Relaxed structures from a DFT study of Sb substituting for Si at the (111) twin boundary in MnP-type NiSi

They can include metastable forms and reference structures, such as a clean host or a free molecule. Learned potentials proposed many of the starting structures, and made any amorphous part.

A periodic cell (Ni120SbSi119), relaxed in r2SCAN with the first 42 atoms held:
240
Lattice="10.3848 6.2326 0 -7.9396 6.2326 0 0 0 25.4229" pbc="T T T"
Ni 0.103 1.314 0
Ni -0.793 5.013 0
Ni 5.316 5.013 0
Ni -1.729 7.547 0
Ni 4.38 7.547 0
Ni 3.484 11.246 0
Si -4.029 7.242 1.133
Si 2.079 7.241 1.133
Si 8.188 7.241 1.133
Ni 2.18 2.553 1.3
Si -0.035 3.245 1.3
Si -2.482 4.264 1.333
Si 3.626 4.264 1.333
Ni 0.349 8.785 1.3
Ni 6.457 8.785 1.3
Si -1.867 9.478 1.3
Si 4.241 9.478 1.3
Si 1.794 10.497 1.333
Ni -4.705 5.041 1.553
Ni 1.403 5.041 1.553
Ni 7.512 5.041 1.553
Si -6.441 6.582 1.653
Si -0.333 6.581 1.653
Si 5.776 6.581 1.653
Si -6.441 6.582 23.769
Si -0.333 6.581 23.769
Si 5.776 6.581 23.769
Ni -4.705 5.041 23.87
Ni 1.403 5.041 23.87
Ni 7.512 5.041 23.87
Ni 2.18 2.553 24.123
Si -0.035 3.245 24.123
Si -2.482 4.264 24.09
Si 3.626 4.264 24.09
Ni 0.349 8.785 24.123
Ni 6.457 8.785 24.123
Si -1.867 9.478 24.123
Si 4.241 9.478 24.123
Si 1.794 10.497 24.09
Si -4.029 7.242 24.29
Si 2.079 7.241 24.29
Si 8.188 7.241 24.29
Ni -2.553 6.248 2.481
Ni 3.556 6.247 2.48
Ni 9.662 6.244 2.484
Ni -1.696 2.525 2.754
Ni -3.527 8.757 2.756
Ni 2.581 8.758 2.751
Si 2.14 2.166 3.498
Si 0.306 8.408 3.499
Si 6.419 8.405 3.499
Ni 0.431 3.691 3.66
Ni -1.405 9.925 3.672
Ni 4.707 9.926 3.658
Si -4.284 5.477 3.806
Si 1.821 5.476 3.799
Si 7.93 5.473 3.806
Si -1.819 4.499 3.878
Si 4.287 4.498 3.875
Si 2.453 10.725 3.885
Ni -6.519 6.234 3.996
Ni -0.409 6.241 3.994
Ni 5.7 6.239 3.992
Si -0.297 1.533 4.238
Si -2.133 7.764 4.245
Si 3.979 7.769 4.231
Ni -4.389 7.472 4.988
Ni 1.723 7.477 4.975
Ni 7.835 7.473 4.978
Ni -3.532 3.739 5.226
Ni 2.575 3.728 5.224
Ni 0.738 9.966 5.239
Si 0.315 3.43 5.941
Si 4.588 9.667 5.939
Si -1.516 9.663 5.957
Ni -1.389 4.965 6.16
Ni 4.716 4.955 6.153
Ni 2.875 11.184 6.171
Si -6.108 6.703 6.305
Si -0.001 6.737 6.303
Si 6.107 6.729 6.298
Si -3.646 5.722 6.394
Si 2.454 5.723 6.356
Si 8.563 5.724 6.391
Ni -0.423 1.256 6.522
Ni -2.256 7.491 6.531
Ni 3.853 7.496 6.508
Si -2.12 2.797 6.731
Si 3.977 2.784 6.745
Si 2.142 9.014 6.746
Ni 1.72 2.46 7.43
Ni 6.012 8.742 7.43
Ni -0.117 8.721 7.468
Ni -5.373 4.967 7.717
Ni 0.726 4.985 7.7
Ni 6.843 4.98 7.722
Si -1.524 4.7 8.445
Si 4.58 4.662 8.429
Si 2.756 10.9 8.457
Ni 2.869 6.211 8.602
Ni -3.247 6.215 8.713
Ni 8.984 6.202 8.703
Si 0.012 1.71 8.802
Si 6.797 7.019 8.825
Si -1.845 7.975 8.814
Si 4.291 7.977 8.776
Si -5.475 6.963 8.896
Si 0.623 6.982 8.896
Ni -2.227 2.546 9.022
Ni 3.847 2.525 9.045
Ni 2.024 8.749 9.034
Si -3.966 4.041 9.211
Si 2.106 3.986 9.151
Si 0.306 10.272 9.22
Ni -0.139 3.681 9.931
Ni 5.956 3.703 9.967
Ni 4.134 9.912 9.966
Ni 5.129 6.233 10.067
Ni -7.213 6.186 10.207
Ni -1.121 6.225 10.203
Si -3.338 5.872 11.062
Sb 2.867 5.89 11.098
Si 8.88 5.876 11.057
Ni 7.158 7.422 11.142
Ni -5.076 7.399 11.16
Ni 0.949 7.459 11.196
Si 0.613 1.909 11.361
Si -1.804 2.987 11.412
Ni 2.035 3.59 11.392
Ni -4.017 3.673 11.416
Si -1.227 8.207 11.373
Si 4.946 8.176 11.382
Si 2.454 9.229 11.432
Ni 0.236 9.92 11.432
Si 4.289 2.979 11.47
Si 0.224 5.15 11.607
Si -5.75 5.206 11.586
Si 6.444 5.23 11.583
Ni -1.055 1.218 12.719
Ni -1.956 4.902 12.735
Ni -2.877 7.427 12.729
Ni 2.339 11.165 12.714
Ni 3.26 7.539 12.837
Ni 4.249 4.853 12.964
Si -5.747 5.21 13.854
Si 0.387 5.242 13.859
Si 6.491 5.234 13.857
Si 0.652 1.966 14.043
Si -1.787 2.983 14.03
Ni -3.995 3.69 14.031
Ni 2.097 3.681 14.028
Si -1.172 8.195 14.047
Ni 0.261 9.918 14.028
Si 4.312 2.904 14.085
Si 4.964 8.222 14.097
Si 2.48 9.28 14.072
Ni -5.081 7.4 14.295
Ni 1.052 7.441 14.283
Ni 7.165 7.427 14.288
Si -3.327 5.881 14.395
Si 2.777 5.896 14.441
Si 8.894 5.883 14.378
Ni -7.212 6.218 15.215
Ni -1.094 6.219 15.216
Ni 5.011 6.219 15.225
Ni -0.122 3.708 15.476
Ni 5.978 3.702 15.483
Ni 4.162 9.95 15.512
Si 2.149 4.047 16.238
Si -3.953 4.057 16.24
Si 0.314 10.287 16.229
Ni -2.243 2.536 16.4
Ni 3.86 2.519 16.42
Ni 2.029 8.773 16.41
Si -5.479 6.973 16.548
Si 0.638 6.987 16.541
Si 6.744 6.987 16.54
Si 0.002 1.736 16.609
Si -1.826 7.965 16.611
Si 4.279 7.965 16.628
Ni -3.239 6.221 16.735
Ni 8.973 6.223 16.722
Ni 2.866 6.22 16.756
Si -1.515 4.695 16.971
Si 4.587 4.688 16.98
Si 2.755 10.936 16.985
Ni -5.371 4.981 17.727
Ni 0.735 4.985 17.719
Ni 6.843 4.985 17.714
Ni 1.715 2.488 17.972
Ni -0.115 8.726 17.968
Ni 5.997 8.724 17.977
Si -2.128 2.8 18.683
Si 3.975 2.797 18.697
Si 2.145 9.031 18.69
Ni -0.426 1.267 18.894
Ni -2.258 7.501 18.896
Ni 3.85 7.498 18.905
Si -3.649 5.735 19.044
Si 8.567 5.733 19.036
Si 2.454 5.732 19.052
Si -6.109 6.731 19.123
Si -0.003 6.735 19.118
Si 6.106 6.73 19.116
Ni -1.395 4.969 19.259
Ni 4.711 4.968 19.264
Ni 2.881 11.2 19.267
Si 0.31 3.437 19.476
Si -1.521 9.67 19.475
Si 4.586 9.667 19.482
Ni -3.538 3.742 20.19
Ni 2.566 3.741 20.196
Ni 0.736 9.976 20.191
Ni -4.387 7.48 20.447
Ni 1.719 7.482 20.444
Ni 7.827 7.481 20.437
Si -0.302 1.536 21.18
Si -2.133 7.771 21.182
Si 3.975 7.77 21.187
Ni -6.519 6.243 21.429
Ni -0.412 6.244 21.427
Ni 5.697 6.243 21.426
Si -1.821 4.5 21.541
Si 4.285 4.5 21.544
Si 2.454 10.732 21.544
Si -4.287 5.48 21.621
Si 1.819 5.482 21.623
Si 7.928 5.484 21.619
Ni 0.427 3.696 21.76
Ni -1.404 9.93 21.759
Ni 4.705 9.929 21.763
Si 2.137 2.175 21.926
Si 0.305 8.41 21.925
Si 6.416 8.409 21.924
Ni -1.696 2.527 22.669
Ni -3.528 8.76 22.67
Ni 2.579 8.76 22.671
Ni -2.553 6.248 22.941
Ni 3.556 6.248 22.943
Ni 9.664 6.248 22.941

A periodic cell (Ni120SbSi119), relaxed in r2SCAN with the first 42 atoms held:
240
Lattice="10.3848 6.2326 0 -7.9396 6.2326 0 0 0 25.4229" pbc="T T T"
Ni 0.103 1.314 0
Ni -0.793 5.013 0
Ni 5.316 5.013 0
Ni -1.729 7.547 0
Ni 4.38 7.547 0
Ni 3.484 11.246 0
Si -4.029 7.242 1.133
Si 2.079 7.241 1.133
Si 8.188 7.241 1.133
Ni 2.18 2.553 1.3
Si -0.035 3.245 1.3
Si -2.482 4.264 1.333
Si 3.626 4.264 1.333
Ni 0.349 8.785 1.3
Ni 6.457 8.785 1.3
Si -1.867 9.478 1.3
Si 4.241 9.478 1.3
Si 1.794 10.497 1.333
Ni -4.705 5.041 1.553
Ni 1.403 5.041 1.553
Ni 7.512 5.041 1.553
Si -6.441 6.582 1.653
Si -0.333 6.581 1.653
Si 5.776 6.581 1.653
Si -6.441 6.582 23.769
Si -0.333 6.581 23.769
Si 5.776 6.581 23.769
Ni -4.705 5.041 23.87
Ni 1.403 5.041 23.87
Ni 7.512 5.041 23.87
Ni 2.18 2.553 24.123
Si -0.035 3.245 24.123
Si -2.482 4.264 24.09
Si 3.626 4.264 24.09
Ni 0.349 8.785 24.123
Ni 6.457 8.785 24.123
Si -1.867 9.478 24.123
Si 4.241 9.478 24.123
Si 1.794 10.497 24.09
Si -4.029 7.242 24.29
Si 2.079 7.241 24.29
Si 8.188 7.241 24.29
Ni -2.549 6.25 2.482
Ni 9.667 6.25 2.479
Ni 3.56 6.25 2.478
Ni -1.693 2.528 2.753
Ni -3.521 8.759 2.755
Ni 2.585 8.759 2.753
Si 2.15 2.176 3.499
Si 0.314 8.409 3.498
Si 6.425 8.411 3.501
Ni 0.438 3.697 3.659
Ni -1.396 9.93 3.667
Ni 4.714 9.93 3.663
Si -4.278 5.48 3.805
Si 1.83 5.482 3.802
Si 7.938 5.481 3.804
Si -1.814 4.501 3.881
Si 4.295 4.503 3.875
Si 2.462 10.733 3.874
Ni -6.51 6.243 3.993
Ni -0.402 6.243 3.996
Ni 5.707 6.244 3.995
Si -0.29 1.54 4.231
Si -2.121 7.771 4.244
Si 3.986 7.77 4.237
Ni -4.37 7.481 4.977
Ni 1.731 7.48 4.978
Ni 7.844 7.481 4.979
Ni -3.525 3.746 5.238
Ni 2.585 3.744 5.228
Ni 0.753 9.972 5.231
Si 0.324 3.442 5.94
Si 4.606 9.662 5.945
Si -1.502 9.67 5.952
Ni 2.9 11.194 6.149
Ni -1.382 4.969 6.166
Ni 4.734 4.971 6.154
Si -6.094 6.734 6.295
Si 0.012 6.735 6.306
Si 6.129 6.731 6.305
Si -3.631 5.738 6.393
Si 2.475 5.734 6.376
Si 8.588 5.73 6.383
Ni -0.41 1.266 6.512
Ni -2.242 7.502 6.535
Ni 3.873 7.498 6.521
Si -2.111 2.799 6.738
Si 3.996 2.805 6.732
Si 2.163 9.022 6.731
Ni 1.735 2.508 7.444
Ni -0.092 8.725 7.457
Ni 6.023 8.725 7.451
Ni -5.35 4.974 7.701
Ni 0.751 4.988 7.704
Ni 6.874 4.983 7.709
Si 4.621 4.697 8.44
Si 2.769 10.898 8.422
Si -1.511 4.703 8.451
Ni -3.225 6.225 8.725
Ni 2.9 6.235 8.675
Ni 8.994 6.218 8.705
Si 0.01 1.744 8.773
Si -5.449 6.998 8.812
Si -1.798 7.965 8.818
Si 4.312 7.971 8.806
Si 0.667 6.984 8.881
Si 6.773 6.987 8.874
Ni -2.223 2.534 9.022
Ni 3.896 2.55 9.011
Ni 2.057 8.762 9.018
Si -3.946 4.044 9.205
Si 2.18 4.079 9.178
Si 0.347 10.283 9.206
Ni -0.126 3.735 9.939
Ni 6.026 3.709 9.932
Ni 4.165 9.925 9.947
Ni -7.151 6.144 10.106
Ni -1.059 6.219 10.206
Ni 5.05 6.222 10.189
Si 2.845 5.957 11.023
Ni -4.875 7.37 11.019
Si -3.244 5.821 11.066
Si 8.917 5.878 11.061
Ni 1.07 7.444 11.142
Ni 7.171 7.414 11.137
Si -1.842 3.009 11.41
Si 4.403 2.992 11.396
Ni -4.022 3.662 11.414
Ni 2.246 3.81 11.392
Si -1.147 8.194 11.382
Si 4.934 8.179 11.38
Si 2.503 9.235 11.41
Ni 0.287 9.916 11.415
Sb 0.779 1.935 11.532
Si -5.712 5.223 11.566
Si 6.491 5.22 11.576
Si 0.424 5.258 11.57
Ni 4.195 4.918 12.735
Ni -2.853 7.437 12.713
Ni 3.236 7.457 12.724
Ni 2.318 11.142 12.745
Ni -1.142 1.194 12.807
Ni -1.916 4.91 12.757
Si -5.78 5.219 13.84
Si 0.35 5.214 13.845
Si 6.458 5.212 13.844
Si 4.288 2.966 14.005
Ni 2.058 3.649 14.022
Ni -4.041 3.679 14.018
Si 2.465 9.209 14.023
Ni 0.247 9.897 14.022
Si -1.839 2.989 14.055
Si -1.191 8.188 14.059
Si 4.913 8.196 14.058
Si 0.584 1.935 14.231
Ni -5.09 7.41 14.306
Ni 1.033 7.409 14.274
Ni 7.12 7.409 14.299
Si -3.356 5.877 14.37
Si 2.763 5.859 14.362
Si 8.864 5.853 14.414
Ni -1.125 6.204 15.204
Ni 4.981 6.205 15.199
Ni -7.226 6.177 15.264
Ni -0.159 3.707 15.502
Ni 5.951 3.693 15.468
Ni 4.125 9.93 15.479
Si -3.987 4.048 16.222
Si 2.127 4.047 16.225
Si 0.285 10.267 16.229
Ni -2.281 2.529 16.413
Ni 3.839 2.53 16.395
Ni 2.005 8.753 16.394
Si 0.611 6.97 16.527
Si 6.715 6.969 16.538
Si -5.491 6.98 16.555
Si -1.851 7.958 16.605
Si 4.255 7.956 16.605
Si -0.042 1.725 16.666
Ni -3.266 6.217 16.717
Ni 2.844 6.211 16.714
Ni 8.943 6.2 16.746
Si -1.552 4.695 16.983
Si 4.568 4.688 16.966
Si 2.727 10.898 16.988
Ni -5.394 4.977 17.714
Ni 0.715 4.975 17.713
Ni 6.821 4.973 17.716
Ni 1.701 2.486 17.975
Ni -0.134 8.71 17.965
Ni 5.972 8.713 17.963
Si -2.15 2.79 18.69
Si 3.963 2.792 18.679
Si 2.126 9.016 18.682
Ni -0.445 1.254 18.916
Ni -2.273 7.492 18.891
Ni 3.835 7.491 18.891
Si -3.667 5.726 19.033
Si 2.443 5.724 19.03
Si 8.545 5.718 19.048
Si -6.126 6.723 19.122
Si -0.016 6.722 19.115
Si 6.089 6.726 19.117
Ni -1.412 4.96 19.263
Ni 4.697 4.96 19.255
Ni 2.864 11.188 19.265
Si 0.296 3.433 19.48
Si -1.535 9.662 19.474
Si 4.572 9.661 19.473
Ni -3.555 3.738 20.19
Ni 2.558 3.737 20.188
Ni 0.725 9.963 20.194
Ni -4.398 7.475 20.438
Ni 1.709 7.472 20.438
Ni 7.814 7.473 20.442
Si -0.31 1.535 21.19
Si -2.141 7.764 21.177
Si 3.966 7.764 21.178
Ni -6.528 6.239 21.429
Ni -0.419 6.238 21.426
Ni 5.689 6.239 21.427
Si -1.832 4.495 21.54
Si 4.279 4.495 21.537
Si 2.445 10.727 21.543
Si -4.296 5.478 21.619
Si 1.815 5.477 21.618
Si 7.92 5.476 21.621
Ni 0.421 3.694 21.762
Ni -1.411 9.923 21.759
Ni 4.696 9.925 21.757
Si 2.133 2.174 21.924
Si 0.3 8.402 21.926
Si 6.406 8.406 21.925
Ni -1.702 2.526 22.672
Ni -3.531 8.758 22.668
Ni 2.576 8.757 22.669
Ni -2.557 6.246 22.938
Ni 3.552 6.245 22.939
Ni 9.66 6.245 22.941

A periodic cell (Ni120SbSi119), relaxed in r2SCAN with the first 42 atoms held:
240
Lattice="10.3848 6.2326 0 -7.9396 6.2326 0 0 0 25.4229" pbc="T T T"
Ni 0.103 1.314 0
Ni -0.793 5.013 0
Ni 5.316 5.013 0
Ni -1.729 7.547 0
Ni 4.38 7.547 0
Ni 3.484 11.246 0
Si -4.029 7.242 1.133
Si 2.079 7.241 1.133
Si 8.188 7.241 1.133
Ni 2.18 2.553 1.3
Si -0.035 3.245 1.3
Si -2.482 4.264 1.333
Si 3.626 4.264 1.333
Ni 0.349 8.785 1.3
Ni 6.457 8.785 1.3
Si -1.867 9.478 1.3
Si 4.241 9.478 1.3
Si 1.794 10.497 1.333
Ni -4.705 5.041 1.553
Ni 1.403 5.041 1.553
Ni 7.512 5.041 1.553
Si -6.441 6.582 1.653
Si -0.333 6.581 1.653
Si 5.776 6.581 1.653
Si -6.441 6.582 23.769
Si -0.333 6.581 23.769
Si 5.776 6.581 23.769
Ni -4.705 5.041 23.87
Ni 1.403 5.041 23.87
Ni 7.512 5.041 23.87
Ni 2.18 2.553 24.123
Si -0.035 3.245 24.123
Si -2.482 4.264 24.09
Si 3.626 4.264 24.09
Ni 0.349 8.785 24.123
Ni 6.457 8.785 24.123
Si -1.867 9.478 24.123
Si 4.241 9.478 24.123
Si 1.794 10.497 24.09
Si -4.029 7.242 24.29
Si 2.079 7.241 24.29
Si 8.188 7.241 24.29
Ni -2.553 6.247 2.483
Ni 3.557 6.25 2.479
Ni 9.664 6.248 2.482
Ni -1.694 2.527 2.754
Ni -3.526 8.759 2.752
Ni 2.583 8.757 2.755
Si 2.138 2.172 3.495
Si 0.312 8.405 3.501
Si 6.418 8.406 3.499
Ni 0.429 3.696 3.664
Ni -1.398 9.927 3.662
Ni 4.706 9.924 3.666
Si -4.285 5.471 3.802
Si 1.821 5.484 3.801
Si 7.932 5.479 3.805
Si -1.821 4.498 3.883
Si 4.289 4.502 3.872
Si 2.456 10.73 3.878
Ni -6.517 6.239 3.994
Ni -0.41 6.241 3.999
Ni 5.701 6.242 3.993
Si -0.297 1.536 4.24
Si -2.129 7.769 4.241
Si 3.976 7.764 4.243
Ni -4.383 7.472 4.968
Ni 1.723 7.475 4.988
Ni 7.835 7.479 4.98
Ni -3.535 3.735 5.234
Ni 2.565 3.743 5.217
Ni 0.744 9.97 5.233
Si 0.313 3.435 5.948
Si -1.51 9.668 5.946
Si 4.593 9.658 5.949
Ni 4.719 4.972 6.147
Ni -1.395 4.961 6.167
Ni 2.888 11.191 6.158
Si -6.104 6.724 6.299
Si 0.001 6.723 6.312
Si 6.116 6.731 6.305
Si -3.647 5.727 6.385
Si 2.462 5.724 6.395
Si 8.578 5.732 6.38
Ni -0.418 1.264 6.525
Ni -2.256 7.495 6.527
Ni 3.854 7.489 6.53
Si -2.13 2.791 6.744
Si 3.986 2.806 6.681
Si 2.152 9.022 6.74
Ni 1.719 2.484 7.448
Ni -0.103 8.718 7.454
Ni 5.999 8.72 7.458
Ni -5.365 4.969 7.704
Ni 0.741 4.973 7.714
Ni 6.864 4.983 7.699
Si 4.598 4.691 8.427
Si 2.769 10.912 8.441
Si -1.522 4.692 8.453
Ni -3.246 6.213 8.707
Ni 2.867 6.198 8.728
Ni 8.988 6.217 8.696
Si 0.004 1.738 8.804
Si -1.807 7.949 8.81
Si 4.289 7.941 8.812
Ni 3.884 2.5 8.904
Si -5.477 6.966 8.862
Si 0.636 6.971 8.883
Si 6.756 6.979 8.879
Ni -2.245 2.53 9.03
Ni 2.044 8.752 9.022
Si -3.959 4.046 9.207
Si 2.139 4.025 9.205
Si 0.355 10.287 9.191
Ni 6.079 3.728 9.869
Ni 4.156 9.911 9.934
Ni -0.152 3.699 9.954
Ni -7.212 6.2 10.185
Ni -1.122 6.221 10.211
Ni 5.029 6.202 10.196
Si 8.915 5.891 11.049
Si -3.346 5.852 11.072
Si 2.795 5.869 11.093
Ni -5.146 7.322 11.134
Ni 1.084 7.419 11.123
Ni 7.159 7.419 11.141
Si 0.597 1.93 11.365
Si -1.809 2.984 11.418
Sb 4.277 3.034 11.395
Ni -4.022 3.654 11.412
Ni 1.932 3.711 11.434
Si -1.082 8.159 11.416
Si 4.927 8.168 11.376
Si 2.504 9.216 11.409
Ni 0.293 9.918 11.408
Si -5.785 5.161 11.584
Si 6.522 5.242 11.566
Si 0.312 5.262 11.591
Ni -1.057 1.212 12.729
Ni -1.94 4.903 12.726
Ni 3.237 7.451 12.73
Ni 2.337 11.138 12.724
Ni -2.815 7.388 12.774
Ni 4.19 4.988 12.902
Si 6.48 5.224 13.849
Si -5.747 5.217 13.851
Si 0.365 5.213 13.853
Si 0.66 1.968 14.037
Si -1.794 2.982 14.028
Ni -4.014 3.668 14.021
Ni 2.099 3.685 14.037
Si 2.484 9.215 14.026
Ni 0.271 9.914 14.023
Si -1.17 8.207 14.083
Si 4.929 8.19 14.055
Si 4.313 2.955 14.157
Ni -5.063 7.406 14.312
Ni 1.038 7.425 14.275
Ni 7.152 7.418 14.279
Si -3.334 5.855 14.394
Si 2.754 5.902 14.424
Si 8.887 5.879 14.381
Ni -7.215 6.217 15.209
Ni -1.104 6.211 15.217
Ni 5.007 6.211 15.218
Ni -0.129 3.7 15.481
Ni 5.995 3.71 15.509
Ni 4.147 9.93 15.481
Si -3.966 4.042 16.228
Si 2.148 4.044 16.243
Si 0.324 10.286 16.23
Ni -2.249 2.529 16.396
Ni 3.863 2.516 16.447
Ni 2.028 8.762 16.399
Si 0.633 6.978 16.535
Si 6.742 6.977 16.534
Si 0.002 1.732 16.608
Si -5.485 6.971 16.552
Si -1.827 7.953 16.62
Si 4.278 7.959 16.614
Ni -3.249 6.211 16.732
Ni 2.864 6.217 16.745
Ni 8.976 6.219 16.725
Si -1.523 4.688 16.971
Si 4.586 4.693 16.99
Si 2.759 10.925 16.971
Ni -5.373 4.974 17.721
Ni 0.731 4.98 17.72
Ni 6.847 4.981 17.717
Ni 1.713 2.485 17.976
Ni -0.115 8.721 17.968
Ni 5.993 8.717 17.968
Si -2.133 2.793 18.68
Si 3.975 2.801 18.712
Si 2.145 9.026 18.682
Ni -0.426 1.264 18.895
Ni -2.263 7.497 18.897
Ni 3.849 7.494 18.898
Si -3.654 5.729 19.043
Si 2.453 5.729 19.047
Si 8.567 5.732 19.038
Si -6.111 6.726 19.122
Si -0.006 6.73 19.116
Si 6.108 6.728 19.115
Ni -1.4 4.965 19.257
Ni 4.711 4.968 19.27
Ni 2.88 11.195 19.259
Si 0.306 3.434 19.477
Si -1.521 9.668 19.476
Si 4.585 9.662 19.476
Ni -3.54 3.737 20.189
Ni 2.563 3.741 20.2
Ni 0.737 9.973 20.188
Ni -4.39 7.476 20.448
Ni 1.717 7.48 20.44
Ni 7.828 7.479 20.439
Si -0.303 1.535 21.181
Si -2.134 7.769 21.182
Si 3.974 7.768 21.182
Ni -6.521 6.24 21.428
Ni -0.413 6.242 21.426
Ni 5.697 6.242 21.427
Si -1.823 4.498 21.539
Si 4.285 4.5 21.546
Si 2.453 10.73 21.54
Si -4.289 5.476 21.62
Si 1.817 5.483 21.623
Si 7.928 5.48 21.618
Ni 0.426 3.695 21.76
Ni -1.404 9.928 21.76
Ni 4.703 9.926 21.76
Si 2.135 2.173 21.927
Si 0.306 8.408 21.924
Si 6.415 8.406 21.924
Ni -1.697 2.527 22.669
Ni -3.528 8.759 22.671
Ni 2.579 8.759 22.669
Ni -2.554 6.247 22.94
Ni 3.556 6.248 22.943
Ni 9.663 6.247 22.94
